Relaxed structures from a DFT study of these cases:
- (1,3-cyclohexadiene)(p-cymene)ruthenium adsorbed on a full inhibitor layer of bis(dimethylamino)dimethylsilane (bound by SiMe2(NMe2)2 → SiC6H17N2* + ½ H2; 1.9 per nm²) on bare Ru(0001)
- the reaction Ru(cymene)(chd) → C16H21Ru* + H* (by C-H scission; Ru(cymene)(chd) = (1,3-cyclohexadiene)(p-cymene)ruthenium) at a full inhibitor layer of bis(dimethylamino)dimethylsilane (bound by SiMe2(NMe2)2 → SiC6H17N2* + ½ H2; 1.9 per nm²) on bare Ru(0001)
- the reaction Ru(cymene)(chd) → Ru(cymene)* + chd* (Ru(cymene)(chd) = (1,3-cyclohexadiene)(p-cymene)ruthenium) at a full inhibitor layer of bis(dimethylamino)dimethylsilane (bound by SiMe2(NMe2)2 → SiC6H17N2* + ½ H2; 1.9 per nm²) on bare Ru(0001)
- the reaction [C6H17N2Si]* + Ru(cymene)(chd) → [C6H17N2Si]Ru(cymene)* + chd (Ru(cymene)(chd) = (1,3-cyclohexadiene)(p-cymene)ruthenium) at a full inhibitor layer of bis(dimethylamino)dimethylsilane (bound by SiMe2(NMe2)2 → SiC6H17N2* + ½ H2; 1.9 per nm²) on bare Ru(0001)
- (1,3-cyclohexadiene)(p-cymene)ruthenium adsorbed on a full inhibitor layer of bis(dimethylamino)dimethylsilane (bound by SiMe2(NMe2)2 → SiC6H17N2* + ½ H2; 1.9 per nm²), less one molecule per cell, on bare Ru(0001)
- the reaction Ru(cymene)(chd) → C16H21Ru* + H* (by C-H scission; Ru(cymene)(chd) = (1,3-cyclohexadiene)(p-cymene)ruthenium) at a full inhibitor layer of bis(dimethylamino)dimethylsilane (bound by SiMe2(NMe2)2 → SiC6H17N2* + ½ H2; 1.9 per nm²), less one molecule per cell, on bare Ru(0001)

They can include metastable forms and reference structures, such as a clean host or a free molecule. Learned potentials proposed many of the starting structures, and made any amorphous part.

A slab (C28H56N4Ru101Si2), relaxed in r2SCAN+rVV10 with the first 50 atoms held:
191
Lattice="13.485 0 0 -6.7425 11.6784 0 0 0 27.5" pbc="T T F"
Ru 0 1.557 6
Ru 2.697 1.557 6
Ru 5.394 1.557 6
Ru 8.091 1.557 6
Ru 10.788 1.557 6
Ru -1.349 3.893 6
Ru 1.348 3.893 6
Ru 4.045 3.893 6
Ru 6.742 3.893 6
Ru 9.439 3.893 6
Ru -2.697 6.229 6
Ru 0 6.229 6
Ru 2.697 6.229 6
Ru 5.394 6.229 6
Ru 8.091 6.229 6
Ru -4.046 8.564 6
Ru -1.349 8.564 6
Ru 1.348 8.564 6
Ru 4.045 8.564 6
Ru 6.742 8.564 6
Ru -5.394 10.9 6
Ru -2.697 10.9 6
Ru 0 10.9 6
Ru 2.697 10.9 6
Ru 5.394 10.9 6
Ru 1.348 0.779 8.126
Ru 4.045 0.779 8.126
Ru 6.742 0.779 8.126
Ru 9.439 0.779 8.126
Ru 12.136 0.779 8.126
Ru 0 3.114 8.126
Ru 2.697 3.114 8.126
Ru 5.394 3.114 8.126
Ru 8.091 3.114 8.126
Ru 10.788 3.114 8.126
Ru -1.349 5.45 8.126
Ru 1.348 5.45 8.126
Ru 4.045 5.45 8.126
Ru 6.742 5.45 8.126
Ru 9.439 5.45 8.126
Ru -2.697 7.786 8.126
Ru 0 7.786 8.126
Ru 2.697 7.786 8.126
Ru 5.394 7.786 8.126
Ru 8.091 7.786 8.126
Ru -4.046 10.121 8.126
Ru -1.349 10.121 8.126
Ru 1.348 10.121 8.126
Ru 4.045 10.121 8.126
Ru 6.742 10.121 8.126
Ru 2.69 1.556 10.249
Ru 5.394 1.56 10.248
Ru 8.088 1.556 10.238
Ru 9.447 3.892 10.25
Ru 5.397 6.222 10.25
Ru -1.35 8.57 10.24
Ru 1.345 8.565 10.248
Ru 6.746 8.568 10.248
Ru -5.395 10.904 10.241
Ru 2.694 10.899 10.245
Ru 5.393 10.904 10.248
Ru -0.01 1.56 10.273
Ru 10.802 1.56 10.254
Ru -1.342 3.884 10.255
Ru 1.343 3.888 10.258
Ru 4.055 3.891 10.257
Ru 6.732 3.901 10.271
Ru -2.696 6.229 10.258
Ru -0.003 6.23 10.254
Ru 2.7 6.223 10.256
Ru 8.09 6.229 10.256
Ru -4.043 8.566 10.25
Ru 4.041 8.567 10.254
Ru -2.694 10.902 10.253
Ru -0.003 10.898 10.253
Ru 6.758 0.739 12.287
Ru 1.389 0.765 12.287
Ru 4.032 0.753 12.29
Ru 9.403 0.754 12.268
Ru 2.681 3.094 12.275
Ru 8.102 3.112 12.267
Ru 10.744 3.113 12.346
Ru -1.361 5.486 12.297
Ru 1.34 5.483 12.281
Ru 4.015 5.463 12.343
Ru 9.452 5.479 12.288
Ru -2.693 7.795 12.308
Ru -0.005 7.792 12.3
Ru 2.662 7.802 12.297
Ru 5.384 7.823 12.276
Ru 8.136 7.822 12.285
Ru -4.046 10.127 12.305
Ru -1.348 10.113 12.306
Ru 1.344 10.12 12.306
Ru 4.025 10.087 12.287
Ru 6.761 10.096 12.284
Ru 12.131 0.726 12.379
Ru 0.013 3.125 12.406
Ru 5.402 3.088 12.367
Ru 6.766 5.493 12.375
C 10.432 2.997 14.475
C 3.839 5.522 14.488
N 12.095 0.542 14.644
N 5.486 3.027 14.613
H -1.343 5.032 14.611
N 6.745 5.723 14.638
H 5.606 7.538 14.567
H 4.308 1.277 14.748
H 7.575 2.682 14.657
N -0.155 3.251 14.711
H 7.366 7.741 14.727
H 4.18 10.459 14.689
H 0.713 0.208 14.782
H 9.975 0.27 14.802
H 6.575 1.237 14.78
H 9.555 2.409 14.766
H 3.407 2.796 14.78
H 2.93 5.022 14.831
H 0.403 5.283 14.799
H 3.757 6.554 14.846
H 6.458 10.439 14.81
H 10.304 3.997 14.899
H 8.815 5.996 14.877
H 8.286 4.321 14.998
C 6.51 7.128 15.04
H -1.187 10.776 15.015
H 1.47 1.94 15.064
C 4.308 2.305 15.132
C 6.661 2.284 15.096
C -0.438 4.65 15.104
C 4.163 11.472 15.12
Si 11.922 2.247 15.184
Si 5.336 4.739 15.161
C 6.52 11.479 15.164
H 1.812 3.658 15.254
C 8.024 5.336 15.26
H 1.777 7.86 15.252
C 1.072 2.881 15.434
H -0.397 7.484 15.392
H -3.556 10.178 15.513
H -2.826 7.303 15.635
H 1.467 9.474 15.874
C -1.612 10.919 16.009
H 6.399 7.219 16.131
C 1.971 8.529 16.097
H 3.05 8.708 16.119
H 4.316 2.255 16.23
H 6.733 2.302 16.192
H -0.57 4.75 16.19
H 4.174 11.377 16.215
C -2.978 10.626 16.324
H 6.535 11.471 16.262
H 7.979 5.433 16.351
C -0.817 7.526 16.393
H 0.905 2.821 16.517
C -2.224 7.412 16.534
H 2.552 0.684 16.759
H 1.882 5.862 16.892
C 5.407 4.667 17.045
H 8.648 7.825 17.046
C 11.897 2.194 17.07
C -0.807 11.259 17.137
H 0.266 11.399 17.05
C -3.767 11.491 17.282
H 10.932 1.806 17.405
H 6.208 4.039 17.444
H 4.462 4.284 17.439
C 1.505 7.933 17.42
Ru -1.628 9.325 17.394
H -0.809 1.58 17.528
H -1.497 3.2 17.484
H 5.537 5.666 17.467
C 0.005 7.794 17.52
H 3.258 6.668 17.645
H -4.624 10.916 17.647
C 2.17 6.575 17.67
C -2.86 7.531 17.812
C 9.135 7.465 17.953
H 8.796 6.44 18.136
H 1.807 8.61 18.229
C -1.525 11.257 18.379
C 3.86 0.255 18.456
H 3.986 1.35 18.457
H 1.879 6.159 18.638
C -0.631 7.925 18.783
H 8.802 8.081 18.789
C -2.039 7.777 18.932
H -0.924 11.333 19.283
H 3.385 0.008 19.409
H -0.032 8.187 19.649
H -2.493 7.926 19.904

A slab (C12H34N4Ru100Si2), relaxed in r2SCAN+rVV10 with the first 50 atoms held:
152
Lattice="13.485 0 0 -6.7425 11.6784 0 0 0 25" pbc="T T F"
Ru 0 1.557 6
Ru 2.697 1.557 6
Ru 5.394 1.557 6
Ru 8.091 1.557 6
Ru 10.788 1.557 6
Ru -1.349 3.893 6
Ru 1.348 3.893 6
Ru 4.045 3.893 6
Ru 6.742 3.893 6
Ru 9.439 3.893 6
Ru -2.697 6.229 6
Ru 0 6.229 6
Ru 2.697 6.229 6
Ru 5.394 6.229 6
Ru 8.091 6.229 6
Ru -4.046 8.564 6
Ru -1.349 8.564 6
Ru 1.348 8.564 6
Ru 4.045 8.564 6
Ru 6.742 8.564 6
Ru -5.394 10.9 6
Ru -2.697 10.9 6
Ru 0 10.9 6
Ru 2.697 10.9 6
Ru 5.394 10.9 6
Ru 1.348 0.779 8.126
Ru 4.045 0.779 8.126
Ru 6.742 0.779 8.126
Ru 9.439 0.779 8.126
Ru 12.136 0.779 8.126
Ru 0 3.114 8.126
Ru 2.697 3.114 8.126
Ru 5.394 3.114 8.126
Ru 8.091 3.114 8.126
Ru 10.788 3.114 8.126
Ru -1.349 5.45 8.126
Ru 1.348 5.45 8.126
Ru 4.045 5.45 8.126
Ru 6.742 5.45 8.126
Ru 9.439 5.45 8.126
Ru -2.697 7.786 8.126
Ru 0 7.786 8.126
Ru 2.697 7.786 8.126
Ru 5.394 7.786 8.126
Ru 8.091 7.786 8.126
Ru -4.046 10.121 8.126
Ru -1.349 10.121 8.126
Ru 1.348 10.121 8.126
Ru 4.045 10.121 8.126
Ru 6.742 10.121 8.126
Ru 2.69 1.557 10.249
Ru 8.087 1.556 10.238
Ru 9.445 3.894 10.247
Ru -4.044 8.566 10.25
Ru -1.349 8.569 10.241
Ru 1.346 8.565 10.25
Ru 6.746 8.568 10.248
Ru -5.395 10.904 10.24
Ru 2.694 10.899 10.245
Ru 5.393 10.905 10.248
Ru -0.01 1.562 10.274
Ru 5.394 1.56 10.25
Ru 10.801 1.559 10.251
Ru -1.341 3.885 10.254
Ru 1.343 3.887 10.257
Ru 4.056 3.89 10.26
Ru 6.73 3.9 10.276
Ru -2.696 6.23 10.256
Ru -0.004 6.231 10.254
Ru 2.701 6.224 10.254
Ru 5.399 6.221 10.251
Ru 8.089 6.228 10.258
Ru 4.042 8.567 10.254
Ru -2.695 10.901 10.252
Ru -0.004 10.897 10.252
Ru 4.033 0.748 12.291
Ru 6.756 0.738 12.288
Ru 1.389 0.767 12.288
Ru 9.401 0.756 12.267
Ru 2.681 3.091 12.277
Ru 8.102 3.113 12.269
Ru 10.741 3.115 12.339
Ru -1.363 5.486 12.293
Ru 1.342 5.482 12.278
Ru 4.014 5.462 12.341
Ru 9.45 5.477 12.286
Ru -2.693 7.794 12.305
Ru -0.001 7.792 12.3
Ru 2.663 7.803 12.296
Ru 5.384 7.823 12.275
Ru 8.133 7.822 12.284
Ru -4.047 10.128 12.303
Ru -1.351 10.118 12.304
Ru 1.343 10.119 12.306
Ru 4.027 10.088 12.287
Ru 6.759 10.098 12.283
Ru 12.128 0.732 12.379
Ru 0.014 3.131 12.408
Ru 5.399 3.081 12.379
Ru 6.768 5.489 12.384
C 10.418 3.024 14.464
C 3.819 5.515 14.484
N 12.082 0.569 14.642
H -1.356 5.064 14.586
H 5.565 7.532 14.557
H 7.578 2.703 14.68
N 5.484 3.021 14.65
N -0.168 3.286 14.725
N 6.733 5.735 14.665
H 7.323 7.762 14.708
H 4.167 10.485 14.702
H 0.696 0.232 14.778
H 9.963 0.297 14.794
H 4.377 1.233 14.824
H 9.541 2.438 14.758
H 3.407 2.705 14.808
H 2.917 4.997 14.817
H 0.384 5.323 14.82
H 3.714 6.545 14.843
H 6.441 10.465 14.811
H 6.601 1.251 14.858
H 10.286 4.029 14.874
H 8.801 6.03 14.906
C 6.477 7.146 15.034
H 1.435 1.96 15.114
C 6.676 2.308 15.143
H 8.279 4.362 15.144
C -0.462 4.689 15.104
C 4.149 11.502 15.122
C 4.327 2.268 15.181
Si 11.906 2.277 15.179
Si 5.318 4.746 15.172
C 6.504 11.505 15.164
H 1.805 3.675 15.262
C 8.01 5.394 15.325
C 1.052 2.915 15.46
H 6.368 7.261 16.123
H 6.764 2.369 16.237
H -0.624 4.792 16.187
H 4.155 11.418 16.217
H 4.325 2.257 16.281
H 6.517 11.497 16.263
H 7.951 5.572 16.407
H 0.881 2.885 16.544
C 11.845 2.216 17.065
C 5.342 4.715 17.059
H 10.87 1.826 17.371
H 4.401 4.303 17.431
H 5.409 5.733 17.45
H -0.874 1.6 17.54
H -1.562 3.221 17.488
H 6.157 4.14 17.503

A slab (C28H56N4Ru101Si2), relaxed in r2SCAN+rVV10 with the first 50 atoms held:
191
Lattice="13.485 0 0 -6.7425 11.6784 0 0 0 27.5" pbc="T T F"
Ru 0 1.557 6
Ru 2.697 1.557 6
Ru 5.394 1.557 6
Ru 8.091 1.557 6
Ru 10.788 1.557 6
Ru -1.349 3.893 6
Ru 1.348 3.893 6
Ru 4.045 3.893 6
Ru 6.742 3.893 6
Ru 9.439 3.893 6
Ru -2.697 6.229 6
Ru 0 6.229 6
Ru 2.697 6.229 6
Ru 5.394 6.229 6
Ru 8.091 6.229 6
Ru -4.046 8.564 6
Ru -1.349 8.564 6
Ru 1.348 8.564 6
Ru 4.045 8.564 6
Ru 6.742 8.564 6
Ru -5.394 10.9 6
Ru -2.697 10.9 6
Ru 0 10.9 6
Ru 2.697 10.9 6
Ru 5.394 10.9 6
Ru 1.348 0.779 8.126
Ru 4.045 0.779 8.126
Ru 6.742 0.779 8.126
Ru 9.439 0.779 8.126
Ru 12.136 0.779 8.126
Ru 0 3.114 8.126
Ru 2.697 3.114 8.126
Ru 5.394 3.114 8.126
Ru 8.091 3.114 8.126
Ru 10.788 3.114 8.126
Ru -1.349 5.45 8.126
Ru 1.348 5.45 8.126
Ru 4.045 5.45 8.126
Ru 6.742 5.45 8.126
Ru 9.439 5.45 8.126
Ru -2.697 7.786 8.126
Ru 0 7.786 8.126
Ru 2.697 7.786 8.126
Ru 5.394 7.786 8.126
Ru 8.091 7.786 8.126
Ru -4.046 10.121 8.126
Ru -1.349 10.121 8.126
Ru 1.348 10.121 8.126
Ru 4.045 10.121 8.126
Ru 6.742 10.121 8.126
Ru 2.689 1.559 10.242
Ru 5.392 1.564 10.245
Ru 8.093 1.558 10.233
Ru -0.001 6.217 10.236
Ru 2.703 6.221 10.248
Ru 5.4 6.218 10.246
Ru 8.094 6.227 10.249
Ru 6.751 8.566 10.242
Ru -5.404 10.907 10.242
Ru -2.706 10.907 10.24
Ru 5.391 10.9 10.244
Ru -0.009 1.56 10.271
Ru 10.801 1.559 10.254
Ru -1.349 3.878 10.26
Ru 1.343 3.884 10.255
Ru 4.055 3.892 10.258
Ru 6.73 3.9 10.273
Ru 9.446 3.898 10.252
Ru -2.693 6.237 10.269
Ru -4.038 8.56 10.258
Ru -1.346 8.571 10.252
Ru 1.342 8.558 10.252
Ru 4.044 8.567 10.252
Ru -0.009 10.896 10.258
Ru 2.691 10.897 10.252
Ru 9.403 0.745 12.268
Ru 1.39 0.79 12.279
Ru 4.04 0.762 12.284
Ru 6.762 0.758 12.284
Ru 2.679 3.094 12.279
Ru 8.1 3.128 12.268
Ru 10.731 3.096 12.344
Ru -1.357 5.447 12.293
Ru 1.348 5.472 12.273
Ru 4.017 5.467 12.341
Ru 9.45 5.467 12.282
Ru 2.679 7.795 12.292
Ru 5.397 7.817 12.27
Ru 8.108 7.798 12.261
Ru 1.323 10.125 12.346
Ru 4.028 10.079 12.286
Ru 6.74 10.088 12.269
Ru -4.067 10.152 12.313
Ru -1.347 10.258 12.335
Ru 12.137 0.715 12.371
Ru 0.009 3.115 12.403
Ru 5.386 3.1 12.368
Ru 6.774 5.489 12.388
Ru 0.107 7.701 12.366
Ru -2.685 7.796 12.403
H -3.314 7.523 14.322
Ru -0.759 8.823 14.264
H -4.571 9.628 14.379
C 10.355 2.828 14.457
H -1.557 4.927 14.511
C 3.803 5.559 14.487
H 5.564 7.557 14.53
N 12.177 0.492 14.634
H 7.547 2.791 14.6
N 5.45 3.067 14.632
H 0.812 0.312 14.681
H 9.532 2.139 14.688
N -0.237 3.26 14.715
N 6.723 5.757 14.687
H 7.317 7.781 14.723
H 4.416 10.319 14.681
H 10.103 0.051 14.832
H 4.371 1.264 14.809
H 6.589 1.324 14.782
H 3.381 2.725 14.839
H 2.9 5.042 14.818
H 0.157 5.334 14.767
H 3.703 6.59 14.843
C -2.807 8.387 14.827
H 6.665 10.475 14.786
H 10.107 3.786 14.924
H 8.8 5.98 14.914
H 1.354 9.216 14.921
C 6.462 7.171 15.035
C -3.668 9.556 15.015
C 6.661 2.375 15.082
C -0.64 4.642 15.053
C 4.325 11.322 15.127
C 6.668 11.525 15.116
H 1.412 2.033 15.217
Si 11.891 2.178 15.169
C 4.317 2.295 15.183
H 1.722 3.765 15.211
Si 5.296 4.782 15.169
H 8.211 4.364 15.291
C 7.981 5.417 15.379
H 1.22 11.537 15.431
C 0.994 3 15.476
H 1.376 6.868 15.661
C -1.871 8.051 15.871
H -1.64 6.995 16.005
C 1.296 8.977 16.003
C -3.451 10.469 15.975
H -0.833 4.752 16.13
H 6.324 7.296 16.12
H -4.101 11.332 16.074
H 6.78 2.424 16.175
H 4.368 11.212 16.22
H 6.729 11.539 16.214
H 4.344 2.272 16.283
H -1.389 10.784 16.323
H 7.927 5.687 16.441
C 1.379 7.647 16.418
C 1.254 11.451 16.52
H 0.817 3.055 16.56
H 7.09 0.229 16.924
H 8.84 0.358 16.896
C 1.35 10.018 16.936
C -2.247 10.339 16.853
C 11.854 2.128 17.057
C 5.339 4.72 17.053
C -1.936 8.866 17.143
H 1.629 5.261 17.328
H 10.938 1.63 17.385
H 4.422 4.266 17.435
H -0.79 1.611 17.525
H -1.664 3.141 17.467
H 6.184 4.171 17.477
H 5.375 5.735 17.456
H -1.007 8.777 17.708
C 1.462 7.316 17.767
H -2.739 8.461 17.781
H -2.367 10.9 17.785
H -0.745 5.765 18.02
C 1.428 5.873 18.216
C 1.482 9.684 18.283
C 0.034 5.519 18.744
C 1.523 8.36 18.694
H -0.036 4.454 18.985
H 3.476 5.87 18.961
H 1.538 10.478 19.022
C 2.483 5.546 19.273
H 2.517 4.47 19.458
H -0.178 6.086 19.655
H 1.604 8.138 19.753
H 2.251 6.031 20.223

A slab (C28H56N4Ru101Si2), relaxed in r2SCAN+rVV10 with the first 50 atoms held:
191
Lattice="13.485 0 0 -6.7425 11.6784 0 0 0 27.5" pbc="T T F"
Ru 0 1.557 6
Ru 2.697 1.557 6
Ru 5.394 1.557 6
Ru 8.091 1.557 6
Ru 10.788 1.557 6
Ru -1.349 3.893 6
Ru 1.348 3.893 6
Ru 4.045 3.893 6
Ru 6.742 3.893 6
Ru 9.439 3.893 6
Ru -2.697 6.229 6
Ru 0 6.229 6
Ru 2.697 6.229 6
Ru 5.394 6.229 6
Ru 8.091 6.229 6
Ru -4.046 8.564 6
Ru -1.349 8.564 6
Ru 1.348 8.564 6
Ru 4.045 8.564 6
Ru 6.742 8.564 6
Ru -5.394 10.9 6
Ru -2.697 10.9 6
Ru 0 10.9 6
Ru 2.697 10.9 6
Ru 5.394 10.9 6
Ru 1.348 0.779 8.126
Ru 4.045 0.779 8.126
Ru 6.742 0.779 8.126
Ru 9.439 0.779 8.126
Ru 12.136 0.779 8.126
Ru 0 3.114 8.126
Ru 2.697 3.114 8.126
Ru 5.394 3.114 8.126
Ru 8.091 3.114 8.126
Ru 10.788 3.114 8.126
Ru -1.349 5.45 8.126
Ru 1.348 5.45 8.126
Ru 4.045 5.45 8.126
Ru 6.742 5.45 8.126
Ru 9.439 5.45 8.126
Ru -2.697 7.786 8.126
Ru 0 7.786 8.126
Ru 2.697 7.786 8.126
Ru 5.394 7.786 8.126
Ru 8.091 7.786 8.126
Ru -4.046 10.121 8.126
Ru -1.349 10.121 8.126
Ru 1.348 10.121 8.126
Ru 4.045 10.121 8.126
Ru 6.742 10.121 8.126
Ru 5.395 1.553 10.236
Ru 8.089 1.557 10.239
Ru 4.062 3.891 10.238
Ru -2.693 6.244 10.248
Ru 2.699 6.231 10.241
Ru 5.411 6.233 10.224
Ru -4.038 8.567 10.227
Ru -1.343 8.573 10.229
Ru 6.73 8.569 10.241
Ru -5.394 10.902 10.243
Ru -0.004 10.896 10.244
Ru 5.393 10.903 10.244
Ru -0.007 1.567 10.266
Ru 2.69 1.559 10.253
Ru 10.802 1.56 10.254
Ru -1.34 3.884 10.265
Ru 1.338 3.884 10.26
Ru 6.733 3.906 10.275
Ru 9.446 3.892 10.271
Ru -0.01 6.237 10.258
Ru 8.085 6.22 10.273
Ru 1.334 8.559 10.258
Ru 4.036 8.566 10.253
Ru -2.689 10.891 10.259
Ru 2.694 10.898 10.252
Ru 4.035 0.746 12.287
Ru 6.759 0.721 12.277
Ru 1.383 0.767 12.276
Ru 9.409 0.75 12.266
Ru 5.42 3.045 12.338
Ru 2.713 3.126 12.292
Ru 8.094 3.117 12.275
Ru 10.751 3.088 12.346
Ru 4.011 5.439 12.276
Ru 9.463 5.443 12.304
Ru -1.337 5.461 12.289
Ru 1.335 5.496 12.27
Ru 0.01 7.787 12.336
Ru 2.666 7.804 12.291
Ru 5.372 7.81 12.276
Ru 8.065 7.81 12.304
Ru 1.336 10.109 12.317
Ru 4.021 10.085 12.283
Ru 6.738 10.111 12.265
Ru -4.045 10.166 12.307
Ru 12.149 0.719 12.368
Ru 0.008 3.111 12.408
Ru 6.708 5.477 12.394
Ru -1.332 10.107 12.377
Ru -2.698 7.815 12.474
C 3.346 4.698 14.143
H 8.264 7.785 14.091
C -4.073 8.084 14.095
H 2.937 3.643 14.202
H 9.81 5.912 14.327
C -3.187 6.931 14.291
H 7.618 3.188 14.442
C 10.386 2.83 14.458
H 4.674 7.149 14.519
N 12.179 0.47 14.619
N 5.536 2.867 14.564
H -1.418 4.82 14.633
H 4.429 10.301 14.632
H 0.814 0.289 14.704
H 9.569 2.126 14.672
H 2.599 5.309 14.658
Ru -1.701 9.242 14.705
H 6.667 10.449 14.739
H 10.097 0.024 14.809
H 5.03 0.833 14.817
H 7.127 1.503 14.772
H 3.642 1.924 14.773
N -0.154 3.145 14.803
N 6.217 5.691 14.762
H 6.307 7.809 14.762
H 10.111 3.773 14.946
H 0.29 5.209 14.895
C 6.906 2.554 14.988
Si 4.932 4.474 15.05
H -4.313 10.093 14.962
C 4.663 1.816 15.135
H 1.605 2 15.091
C 5.619 7.013 15.066
H 1.291 7.31 15.144
C -3.784 9.145 15.115
C 4.328 11.299 15.093
C 6.662 11.489 15.103
Si 11.901 2.142 15.189
C -0.514 4.525 15.176
H 2.725 9.284 15.348
H 8.012 4.727 15.399
C -2.22 7.278 15.365
H 7.998 6.469 15.534
H -1.341 6.65 15.452
C 1.034 2.768 15.606
H 1.67 3.641 15.735
C 7.392 5.577 15.653
H 2.86 6.922 15.864
C 1.922 7.453 16.028
H 7.054 2.724 16.063
H 5.423 7.124 16.142
H 4.681 1.86 16.224
H 4.38 11.17 16.182
H 6.701 11.466 16.202
H -0.703 4.626 16.256
C 2.221 8.927 16.258
H 8.393 8.13 16.515
C -4.065 8.516 16.488
C -0.311 9.183 16.472
C 0.986 9.78 16.454
H 0.755 2.414 16.605
H -0.342 8.114 16.634
H 7.095 5.515 16.708
C -3.024 7.389 16.677
C 1.105 11.114 16.777
H 2.085 11.579 16.782
C 4.647 4.436 16.915
H -3.509 6.424 16.881
H 1.438 6.997 16.898
C -1.426 9.977 16.892
C 11.753 2.033 17.071
H 3.753 3.85 17.138
C 6.751 0.19 17.25
H 4.133 8.57 17.238
H 10.749 1.673 17.315
H 4.47 5.441 17.309
H -4.025 9.259 17.287
H -2.273 9.487 17.332
C -1.238 11.309 17.343
H 3.477 0.36 17.388
H -1.637 3.02 17.531
H 5.475 4.002 17.483
H -2.368 7.579 17.53
C 3.176 9.053 17.453
H 6.921 1.194 17.625
H 12.466 1.37 17.567
H 3.376 10.088 17.728
C 4.357 0.3 18.037
H 2.739 8.564 18.328
H 4.61 1.308 18.372
H -2.684 11.4 18.917
